Relaxed surfaces of TiO2 (I4/m)

Miller indices refer to the conventional cell with roughly a = 10.2 Å, c = 3.0 Å. A slab's termination, or an adsorbate's site, needn't be the most stable one. Unless it was free, the lattice is the bulk crystal's, which may come from another functional.

A (110) slab with H2O added as an adsorbate (H2O33Ti16), relaxed in r2SCAN+U with the first 14 atoms held:
51
Lattice="5.9445 0 0 1.4861 7.2134 0 0 0 28.3619" pbc="T T F"
O 2.966 4.519 6.097
O 5.939 4.518 6.097
Ti 1.48 4.018 7.052
Ti 4.453 4.018 7.052
O 2.966 2.75 7.779
O 5.938 2.749 7.778
O 1.48 0.427 8.37
O 4.452 0.427 8.37
O 1.48 5.178 8.471
O 4.453 5.178 8.471
Ti 2.966 1.428 9.055
Ti 5.938 1.427 9.054
Ti 2.965 5.997 9.607
Ti 5.937 5.997 9.607
O 1.482 2.219 10.167
O 4.454 2.218 10.169
O 1.483 6.911 10.325
O 4.456 6.911 10.326
O 2.969 4.547 10.815
O 5.942 4.544 10.813
Ti 1.468 3.444 11.599
Ti 4.452 3.45 11.609
O 2.961 2.691 12.563
O 5.943 2.697 12.559
O 1.478 4.642 13.274
O 4.453 4.618 13.269
Ti 2.95 3.853 14.217
Ti 5.949 3.922 14.245
O 1.482 2.881 15.107
O 4.443 2.926 15.152
O 2.976 5.296 15.512
O 5.933 5.312 15.543
O 3.02 0.603 15.699
O 5.879 0.603 15.671
Ti 1.417 1.499 16.514
Ti 4.473 1.579 16.46
Ti 1.521 5.972 16.608
Ti 4.413 6.031 16.608
O 5.963 2.336 17.53
O 2.951 6.97 17.454
O 2.954 2.219 17.598
O 5.954 6.926 17.635
O 1.556 4.657 17.828
O 4.391 4.7 17.883
H 5.938 6.59 18.616
Ti 2.997 3.571 18.834
Ti 5.949 3.871 19.063
O 4.457 3.144 19.842
O 5.9 5.647 19.816
O 1.523 3.285 19.899
H 6.565 5.861 20.477
